Relaxed structures from a DFT study of interstitial H at the (112)[1-10] symmetric tilt grain boundary in C11b MoSi2

They can include metastable forms and reference structures, such as a clean host or a free molecule. Learned potentials proposed many of the starting structures, and made any amorphous part.

A periodic cell (HMo56Si112), relaxed in r2SCAN with the first 20 atoms held:
169
Lattice="9.056 0 0 4.528 9.0347 0 0 0 28.2001" pbc="T T T"
Mo 1.132 0.516 0
Mo 5.66 0.516 0
Mo 5.66 5.033 0
Mo 10.188 5.033 0
Si 3.396 4.014 1.13
Si 7.924 4.014 1.13
Si 7.924 8.532 1.13
Si 12.452 8.532 1.13
Si 5.66 2.734 1.343
Si 10.188 2.734 1.343
Si 5.66 7.251 1.343
Si 10.188 7.251 1.343
Si 5.66 2.734 26.857
Si 10.188 2.734 26.857
Si 5.66 7.251 26.857
Si 10.188 7.251 26.857
Si 3.396 4.014 27.07
Si 7.924 4.014 27.07
Si 7.924 8.532 27.07
Si 12.452 8.532 27.07
Mo 3.396 1.694 2.199
Mo 7.924 1.694 2.199
Mo 3.396 6.211 2.199
Mo 7.924 6.211 2.199
Si 1.132 0.561 2.742
Si 5.66 0.561 2.742
Si 5.66 5.078 2.742
Si 10.188 5.078 2.742
Si 3.396 3.959 3.552
Si 7.924 3.959 3.553
Si 7.923 8.477 3.553
Si 12.451 8.477 3.552
Mo 5.66 2.824 4.087
Mo 10.188 2.824 4.087
Mo 5.66 7.342 4.087
Mo 10.187 7.342 4.087
Si 3.396 1.706 4.737
Si 7.923 1.706 4.738
Si 3.395 6.223 4.737
Si 7.923 6.223 4.738
Si 1.131 0.557 5.404
Si 5.659 0.557 5.404
Si 5.659 5.074 5.404
Si 10.187 5.074 5.404
Mo 3.395 3.961 6.082
Mo 7.923 3.961 6.083
Mo 7.923 8.478 6.083
Mo 12.451 8.478 6.082
Si 5.659 2.841 6.695
Si 10.187 2.841 6.695
Si 5.659 7.358 6.695
Si 10.187 7.358 6.695
Si 3.395 1.692 7.386
Si 7.923 1.693 7.387
Si 3.395 6.211 7.387
Si 7.923 6.21 7.387
Mo 1.131 0.574 8.005
Mo 5.659 0.574 8.005
Mo 5.659 5.091 8.005
Mo 10.187 5.091 8.005
Si 3.395 3.976 8.674
Si 7.923 3.977 8.679
Si 7.923 8.493 8.677
Si 12.451 8.495 8.676
Si 5.659 2.828 9.345
Si 10.186 2.828 9.345
Si 5.659 7.345 9.345
Si 10.187 7.345 9.345
Mo 3.395 1.709 10.003
Mo 7.923 1.711 10.003
Mo 3.395 6.228 9.999
Mo 7.923 6.227 10.005
Si 1.131 0.574 10.533
Si 5.659 0.574 10.533
Si 5.661 5.091 10.532
Si 10.185 5.091 10.531
Si 3.395 3.971 11.322
Si 7.922 3.974 11.346
Si 7.923 8.486 11.338
Si 12.45 8.491 11.332
Mo 5.655 2.842 11.889
Mo 10.19 2.842 11.889
Mo 5.657 7.359 11.888
Mo 10.188 7.359 11.888
Si 3.394 1.786 12.728
Si 7.923 1.804 12.735
Si 3.395 6.316 12.729
Si 7.923 6.313 12.738
Si 1.13 0.522 12.96
Si 5.659 0.522 12.96
Si 5.636 5.044 12.959
Si 10.207 5.043 12.958
Mo 3.393 3.992 14.062
Mo 7.923 4.012 14.1
Mo 7.922 8.537 14.101
Mo 12.45 8.553 14.071
Si 1.139 0.513 15.223
Si 5.65 0.513 15.223
Si 5.753 5.019 15.213
Si 10.097 5.018 15.213
Si 3.394 1.789 15.439
Si 7.923 1.789 15.434
Si 7.924 6.322 15.431
Si 3.393 6.471 15.435
H 3.412 4.833 15.601
Mo 5.651 2.826 16.308
Mo 10.193 2.826 16.308
Mo 5.653 7.345 16.297
Mo 10.192 7.345 16.297
Si 7.922 3.956 16.859
Si 7.922 8.476 16.85
Si 12.451 8.508 16.883
Si 3.393 3.861 17.036
Si 5.645 5.08 17.65
Si 1.133 0.56 17.659
Si 5.656 0.56 17.659
Si 10.199 5.08 17.65
Mo 3.395 1.676 18.211
Mo 7.923 1.701 18.189
Mo 3.394 6.212 18.198
Mo 7.923 6.213 18.187
Si 5.661 7.33 18.847
Si 10.185 7.331 18.847
Si 5.667 2.813 18.857
Si 10.178 2.813 18.857
Si 7.923 3.969 19.52
Si 7.923 8.467 19.53
Si 12.451 8.482 19.526
Si 3.395 3.959 19.569
Mo 1.13 0.56 20.191
Mo 5.66 0.56 20.191
Mo 5.659 5.078 20.189
Mo 10.187 5.078 20.189
Si 3.395 1.673 20.819
Si 7.923 1.681 20.811
Si 3.395 6.203 20.811
Si 7.923 6.196 20.81
Si 5.661 2.829 21.507
Si 10.185 2.829 21.507
Si 5.659 7.347 21.504
Si 10.187 7.347 21.504
Mo 3.395 3.95 22.121
Mo 7.923 3.951 22.113
Mo 7.923 8.466 22.115
Mo 12.451 8.468 22.114
Si 1.131 0.546 22.796
Si 5.66 0.546 22.796
Si 5.66 5.065 22.795
Si 10.187 5.065 22.795
Si 3.395 1.698 23.464
Si 7.923 1.699 23.462
Si 3.395 6.216 23.464
Si 7.923 6.215 23.462
Mo 5.659 2.818 24.111
Mo 10.187 2.818 24.111
Mo 5.66 7.335 24.11
Mo 10.187 7.335 24.11
Si 7.924 3.953 24.647
Si 7.924 8.47 24.648
Si 12.452 8.471 24.647
Si 3.396 3.953 24.651
Si 1.132 0.556 25.459
Si 5.66 0.556 25.459
Si 5.66 5.074 25.459
Si 10.188 5.074 25.459
Mo 3.396 1.691 25.999
Mo 7.924 1.691 25.999
Mo 3.396 6.209 26
Mo 7.924 6.208 25.999

A slab (HMo56Si112), relaxed in r2SCAN with the first 20 atoms held:
169
Lattice="9.056 0 0 4.528 9.0347 0 0 0 40.27" pbc="T T F"
Si 5.659 2.78 17.809
Si 10.187 2.78 17.809
Si 5.659 7.297 17.809
Si 10.187 7.297 17.809
Si 3.395 4.061 18.023
Si 7.923 4.061 18.023
Si 7.923 8.578 18.023
Si 12.451 8.578 18.023
Mo 1.131 0.563 19.155
Mo 5.659 0.563 19.155
Mo 5.659 5.081 19.155
Mo 10.187 5.081 19.155
Si 3.395 4.065 20.284
Si 7.923 4.065 20.284
Si 7.923 8.582 20.284
Si 12.451 8.582 20.284
Si 5.659 2.782 20.499
Si 10.187 2.782 20.499
Si 5.659 7.3 20.499
Si 10.187 7.3 20.499
H 2.076 1.992 5.833
Si 7.933 2.17 6.485
Si 3.395 6.641 6.503
Si 7.92 6.642 6.5
Si 3.488 2.014 6.602
Mo 5.688 2.825 7.282
Mo 10.179 2.809 7.298
Mo 5.656 7.324 7.293
Mo 10.19 7.326 7.291
Si 3.396 3.994 7.903
Si 7.925 8.524 7.902
Si 12.451 8.507 7.929
Si 7.943 4.002 7.95
Si 1.109 0.596 8.44
Si 5.679 0.602 8.428
Si 5.657 5.121 8.429
Si 10.196 5.123 8.43
Mo 3.397 1.734 9.174
Mo 7.922 1.735 9.195
Mo 3.396 6.247 9.189
Mo 7.926 6.255 9.19
Si 5.662 2.847 9.805
Si 10.187 2.843 9.813
Si 5.661 7.364 9.806
Si 10.187 7.366 9.805
Si 3.398 3.994 10.466
Si 7.922 3.997 10.477
Si 7.923 8.514 10.462
Si 12.451 8.51 10.472
Mo 1.132 0.6 11.131
Mo 5.656 0.603 11.129
Mo 5.659 5.118 11.13
Mo 10.19 5.118 11.13
Si 3.394 1.722 11.768
Si 7.923 1.726 11.762
Si 3.395 6.243 11.763
Si 7.924 6.244 11.763
Si 5.659 2.869 12.449
Si 5.659 7.386 12.449
Si 10.187 7.387 12.448
Si 10.188 2.868 12.451
Mo 3.395 3.997 13.072
Mo 7.923 3.998 13.074
Mo 7.923 8.515 13.073
Mo 12.451 8.515 13.073
Si 1.131 0.597 13.73
Si 5.659 0.598 13.728
Si 5.659 5.115 13.73
Si 10.187 5.116 13.73
Si 3.395 1.743 14.413
Si 7.923 1.743 14.412
Si 3.395 6.26 14.412
Si 7.923 6.261 14.412
Mo 5.659 2.867 15.063
Mo 10.187 2.867 15.063
Mo 5.659 7.384 15.063
Mo 10.187 7.384 15.063
Si 3.395 4.002 15.598
Si 7.923 4.002 15.599
Si 7.923 8.519 15.598
Si 12.451 8.519 15.598
Si 1.131 0.605 16.402
Si 5.659 0.605 16.402
Si 5.659 5.122 16.402
Si 10.187 5.122 16.402
Mo 3.395 1.739 16.954
Mo 7.923 1.739 16.955
Mo 3.395 6.256 16.954
Mo 7.923 6.256 16.954
Mo 3.395 1.741 21.355
Mo 7.923 1.741 21.355
Mo 3.395 6.258 21.355
Mo 7.923 6.258 21.355
Si 1.131 0.607 21.903
Si 5.659 0.607 21.903
Si 5.659 5.124 21.903
Si 10.187 5.124 21.903
Si 3.395 4.004 22.71
Si 7.923 4.004 22.71
Si 7.923 8.521 22.71
Si 12.451 8.521 22.71
Mo 5.659 2.869 23.245
Mo 10.187 2.869 23.245
Mo 5.659 7.386 23.245
Mo 10.187 7.386 23.245
Si 3.395 1.748 23.897
Si 7.923 1.748 23.897
Si 3.395 6.266 23.897
Si 7.923 6.266 23.897
Si 1.131 0.6 24.573
Si 5.659 0.6 24.573
Si 5.659 5.118 24.573
Si 10.187 5.118 24.573
Mo 3.394 4.002 25.239
Mo 7.922 4.002 25.239
Mo 7.922 8.519 25.239
Mo 12.45 8.519 25.239
Si 5.658 2.878 25.86
Si 10.186 2.878 25.86
Si 5.658 7.396 25.86
Si 10.186 7.396 25.86
Si 3.394 1.731 26.546
Si 7.922 1.731 26.546
Si 3.394 6.248 26.546
Si 7.922 6.248 26.546
Mo 1.13 0.611 27.176
Mo 5.658 0.611 27.176
Mo 5.658 5.129 27.176
Mo 10.186 5.129 27.176
Si 3.394 4.004 27.838
Si 7.922 4.004 27.838
Si 7.922 8.521 27.838
Si 12.45 8.521 27.838
Si 5.658 2.856 28.502
Si 10.186 2.856 28.502
Si 5.658 7.373 28.502
Si 10.186 7.373 28.502
Mo 3.394 1.734 29.139
Mo 7.923 1.734 29.139
Mo 3.395 6.252 29.139
Mo 7.923 6.252 29.139
Si 1.13 0.609 29.79
Si 5.658 0.609 29.79
Si 5.658 5.126 29.79
Si 10.186 5.126 29.79
Si 3.394 3.981 30.467
Si 7.923 3.981 30.467
Si 7.923 8.498 30.467
Si 12.451 8.498 30.467
Mo 5.658 2.865 31.075
Mo 10.186 2.865 31.075
Mo 5.658 7.383 31.075
Mo 10.186 7.383 31.075
Si 3.394 1.732 31.846
Si 7.922 1.732 31.845
Si 3.394 6.25 31.846
Si 7.922 6.25 31.846
Si 1.131 0.609 32.333
Si 5.659 0.609 32.333
Si 5.659 5.127 32.333
Si 10.187 5.127 32.333
Mo 3.394 3.944 32.977
Mo 7.922 3.944 32.977
Mo 7.922 8.461 32.977
Mo 12.45 8.461 32.977
Si 5.658 3.276 33.77
Si 10.186 3.276 33.77
Si 5.658 7.793 33.77
Si 10.186 7.793 33.77

A slab (HMo56Si112), relaxed in r2SCAN with the first 20 atoms held:
169
Lattice="9.056 0 0 4.528 9.0347 0 0 0 40.27" pbc="T T F"
Si 5.659 2.78 17.809
Si 10.187 2.78 17.809
Si 5.659 7.297 17.809
Si 10.187 7.297 17.809
Si 3.395 4.061 18.023
Si 7.923 4.061 18.023
Si 7.923 8.578 18.023
Si 12.451 8.578 18.023
Mo 1.131 0.563 19.155
Mo 5.659 0.563 19.155
Mo 5.659 5.081 19.155
Mo 10.187 5.081 19.155
Si 3.395 4.065 20.284
Si 7.923 4.065 20.284
Si 7.923 8.582 20.284
Si 12.451 8.582 20.284
Si 5.659 2.782 20.499
Si 10.187 2.782 20.499
Si 5.659 7.3 20.499
Si 10.187 7.3 20.499
Si 3.393 2.139 6.498
Si 7.921 2.139 6.498
Si 3.393 6.657 6.498
Si 7.921 6.657 6.498
Mo 5.657 2.81 7.292
Mo 10.185 2.81 7.292
Mo 5.657 7.327 7.292
Mo 10.185 7.327 7.292
Si 3.394 3.994 7.931
Si 7.922 3.994 7.931
Si 7.922 8.511 7.931
Si 12.45 8.511 7.931
Si 1.13 0.598 8.425
Si 5.658 0.598 8.425
Si 5.658 5.115 8.425
Si 10.186 5.115 8.425
Mo 3.394 1.732 9.191
Mo 7.922 1.732 9.191
Mo 3.394 6.25 9.191
Mo 7.922 6.25 9.191
Si 5.658 2.847 9.805
Si 10.186 2.847 9.805
Si 5.658 7.364 9.805
Si 10.186 7.364 9.805
Si 3.394 3.994 10.471
Si 7.922 3.994 10.471
Si 7.922 8.511 10.471
Si 12.45 8.511 10.471
Mo 1.13 0.602 11.131
Mo 5.658 0.602 11.131
Mo 5.658 5.119 11.131
Mo 10.186 5.119 11.131
Si 3.394 1.726 11.763
Si 7.922 1.726 11.763
Si 3.394 6.243 11.763
Si 7.922 6.243 11.763
Si 5.658 2.868 12.448
Si 10.186 2.868 12.448
Si 5.658 7.386 12.448
Si 10.186 7.386 12.448
Mo 3.394 3.997 13.074
Mo 7.922 3.997 13.074
Mo 7.922 8.515 13.073
Mo 12.45 8.515 13.073
Si 1.13 0.598 13.729
Si 5.658 0.598 13.729
Si 5.658 5.115 13.729
Si 10.186 5.115 13.729
Si 3.394 1.743 14.412
Si 7.922 1.743 14.412
Si 3.394 6.261 14.412
Si 7.922 6.261 14.412
Mo 5.658 2.867 15.064
Mo 10.186 2.867 15.064
Mo 5.658 7.384 15.064
Mo 10.186 7.384 15.064
Si 3.394 4.002 15.598
Si 7.922 4.002 15.598
Si 7.922 8.519 15.598
Si 12.45 8.519 15.598
Si 1.131 0.605 16.402
Si 5.659 0.605 16.402
Si 5.659 5.122 16.402
Si 10.187 5.122 16.402
Mo 3.395 1.739 16.955
Mo 7.923 1.739 16.955
Mo 3.395 6.256 16.955
Mo 7.923 6.256 16.955
Mo 3.395 1.742 21.354
Mo 7.923 1.741 21.354
Mo 3.395 6.258 21.354
Mo 7.923 6.259 21.354
Si 1.131 0.606 21.903
Si 5.659 0.606 21.903
Si 5.659 5.124 21.903
Si 10.187 5.124 21.903
Si 3.395 4.003 22.709
Si 7.923 4.004 22.709
Si 7.923 8.521 22.709
Si 12.451 8.521 22.71
Mo 5.66 2.868 23.244
Mo 10.187 2.868 23.244
Mo 5.659 7.386 23.244
Mo 10.187 7.386 23.244
Si 3.395 1.748 23.897
Si 7.923 1.748 23.897
Si 3.395 6.265 23.897
Si 7.923 6.265 23.897
Si 1.131 0.6 24.573
Si 5.659 0.6 24.573
Si 5.659 5.117 24.574
Si 10.188 5.117 24.574
Mo 3.395 3.999 25.236
Mo 7.923 4 25.237
Mo 7.923 8.518 25.238
Mo 12.451 8.518 25.238
Si 5.659 2.879 25.861
Si 10.188 2.879 25.861
Si 5.659 7.395 25.861
Si 10.188 7.395 25.861
Si 3.396 1.731 26.547
Si 7.923 1.73 26.545
Si 3.396 6.247 26.548
Si 7.923 6.246 26.547
Mo 1.131 0.61 27.174
Mo 5.66 0.61 27.174
Mo 5.657 5.126 27.172
Mo 10.191 5.126 27.172
Si 3.396 4.005 27.84
Si 7.924 4.004 27.838
Si 7.924 8.52 27.837
Si 12.452 8.519 27.838
Si 5.659 2.855 28.503
Si 10.189 2.855 28.503
Si 5.664 7.372 28.508
Si 10.184 7.372 28.508
Mo 3.396 1.736 29.136
Mo 7.924 1.734 29.138
Mo 7.924 6.243 29.129
Mo 3.396 6.253 29.142
Si 1.133 0.608 29.79
Si 5.659 0.608 29.79
Si 5.663 5.127 29.789
Si 10.185 5.127 29.789
Si 3.396 3.981 30.47
Si 7.924 3.976 30.467
Si 7.924 8.506 30.451
Si 12.452 8.497 30.469
Mo 5.657 2.863 31.077
Mo 10.191 2.864 31.077
Mo 5.663 7.387 31.074
Mo 10.184 7.387 31.074
Si 7.924 1.724 31.839
Si 7.924 6.23 31.84
Si 3.396 6.255 31.848
Si 3.396 1.728 31.879
Si 1.134 0.606 32.33
Si 5.658 0.606 32.33
Si 5.663 5.13 32.329
Si 10.185 5.131 32.329
Mo 7.924 3.936 32.974
Mo 3.396 3.965 32.977
Mo 7.924 8.43 33.002
Mo 12.452 8.47 32.98
Si 5.653 3.294 33.774
Si 10.195 3.295 33.774
Si 5.663 7.827 33.801
Si 10.185 7.827 33.801
H 3.394 0.093 34.589

A slab (HMo56Si112), relaxed in r2SCAN with the first 20 atoms held:
169
Lattice="9.056 0 0 4.528 9.0347 0 0 0 40.27" pbc="T T F"
Si 5.659 2.78 17.809
Si 10.187 2.78 17.809
Si 5.659 7.297 17.809
Si 10.187 7.297 17.809
Si 3.395 4.061 18.023
Si 7.923 4.061 18.023
Si 7.923 8.578 18.023
Si 12.451 8.578 18.023
Mo 1.131 0.563 19.155
Mo 5.659 0.563 19.155
Mo 5.659 5.081 19.155
Mo 10.187 5.081 19.155
Si 3.395 4.065 20.284
Si 7.923 4.065 20.284
Si 7.923 8.582 20.284
Si 12.451 8.582 20.284
Si 5.659 2.782 20.499
Si 10.187 2.782 20.499
Si 5.659 7.3 20.499
Si 10.187 7.3 20.499
Si 3.423 2.19 6.493
Si 7.904 2.191 6.493
Si 3.398 6.655 6.491
Si 7.929 6.655 6.491
H 1.136 1.066 6.721
Mo 5.664 2.838 7.287
Mo 10.192 2.763 7.291
Mo 5.664 7.308 7.296
Mo 10.192 7.34 7.292
Si 3.375 4.022 7.928
Si 7.952 4.023 7.928
Si 7.934 8.506 7.929
Si 12.45 8.506 7.929
Si 1.136 0.562 8.445
Si 5.663 0.615 8.416
Si 5.664 5.122 8.434
Si 10.192 5.149 8.443
Mo 3.38 1.735 9.171
Mo 7.947 1.735 9.171
Mo 3.398 6.254 9.195
Mo 7.929 6.254 9.195
Si 10.191 2.844 9.817
Si 5.663 2.852 9.793
Si 5.663 7.357 9.812
Si 10.191 7.374 9.806
Si 3.401 3.996 10.475
Si 7.925 3.996 10.474
Si 7.927 8.516 10.471
Si 12.455 8.516 10.471
Mo 1.135 0.602 11.132
Mo 5.663 0.611 11.12
Mo 5.663 5.119 11.131
Mo 10.191 5.12 11.129
Si 3.397 1.727 11.759
Si 7.928 1.727 11.759
Si 3.397 6.245 11.767
Si 7.928 6.245 11.767
Si 5.662 2.87 12.447
Si 10.19 7.39 12.448
Si 10.19 2.87 12.45
Si 5.662 7.388 12.451
Mo 3.398 3.999 13.071
Mo 7.926 3.999 13.071
Mo 7.927 8.517 13.072
Mo 12.453 8.517 13.072
Si 1.134 0.599 13.731
Si 5.662 0.6 13.727
Si 5.662 5.116 13.731
Si 10.19 5.117 13.731
Si 3.398 1.744 14.411
Si 7.925 1.744 14.411
Si 3.397 6.262 14.412
Si 7.926 6.262 14.412
Mo 5.661 2.868 15.061
Mo 10.189 2.868 15.063
Mo 5.661 7.385 15.062
Mo 10.189 7.385 15.062
Si 3.397 4.002 15.598
Si 7.925 4.002 15.598
Si 7.925 8.52 15.598
Si 12.453 8.52 15.598
Si 1.132 0.605 16.403
Si 5.66 0.605 16.402
Si 5.66 5.122 16.403
Si 10.188 5.123 16.403
Mo 3.397 1.739 16.954
Mo 7.924 1.739 16.954
Mo 3.396 6.256 16.954
Mo 7.924 6.256 16.954
Mo 3.395 1.742 21.354
Mo 7.923 1.742 21.354
Mo 3.395 6.259 21.355
Mo 7.923 6.259 21.355
Si 1.131 0.608 21.904
Si 5.659 0.608 21.904
Si 5.659 5.126 21.903
Si 10.187 5.126 21.903
Si 3.395 4.006 22.71
Si 7.923 4.006 22.71
Si 7.923 8.523 22.71
Si 12.451 8.523 22.71
Mo 5.659 2.871 23.245
Mo 10.187 2.871 23.245
Mo 5.659 7.388 23.245
Mo 10.187 7.388 23.245
Si 3.395 1.751 23.897
Si 7.923 1.751 23.897
Si 3.395 6.268 23.897
Si 7.923 6.268 23.897
Si 1.131 0.603 24.573
Si 5.66 0.603 24.573
Si 5.66 5.121 24.573
Si 10.188 5.121 24.573
Mo 3.396 4.005 25.239
Mo 7.924 4.005 25.239
Mo 7.923 8.522 25.239
Mo 12.451 8.522 25.239
Si 5.66 2.882 25.86
Si 10.188 2.882 25.86
Si 5.66 7.399 25.86
Si 10.188 7.399 25.86
Si 3.396 1.735 26.546
Si 7.924 1.735 26.546
Si 3.396 6.252 26.546
Si 7.924 6.252 26.546
Mo 1.132 0.616 27.176
Mo 5.66 0.616 27.176
Mo 5.66 5.133 27.176
Mo 10.188 5.133 27.176
Si 3.396 4.008 27.838
Si 7.924 4.008 27.838
Si 7.924 8.526 27.838
Si 12.452 8.526 27.838
Si 5.66 2.861 28.502
Si 10.188 2.861 28.502
Si 5.66 7.378 28.502
Si 10.188 7.378 28.502
Mo 3.396 1.74 29.139
Mo 7.924 1.74 29.139
Mo 3.396 6.257 29.139
Mo 7.924 6.257 29.139
Si 1.132 0.614 29.79
Si 5.66 0.614 29.79
Si 5.66 5.131 29.79
Si 10.188 5.131 29.79
Si 3.396 3.986 30.468
Si 7.924 3.986 30.468
Si 7.924 8.503 30.468
Si 12.452 8.503 30.468
Mo 5.66 2.871 31.075
Mo 10.188 2.871 31.075
Mo 5.66 7.389 31.075
Mo 10.188 7.389 31.075
Si 3.396 1.738 31.846
Si 7.924 1.738 31.846
Si 3.396 6.256 31.846
Si 7.924 6.256 31.846
Si 1.132 0.615 32.333
Si 5.66 0.615 32.333
Si 5.66 5.133 32.333
Si 10.188 5.133 32.333
Mo 3.396 3.95 32.977
Mo 7.924 3.95 32.977
Mo 7.924 8.467 32.977
Mo 12.452 8.467 32.977
Si 5.66 3.281 33.77
Si 10.188 3.281 33.77
Si 5.66 7.799 33.77
Si 10.188 7.799 33.77
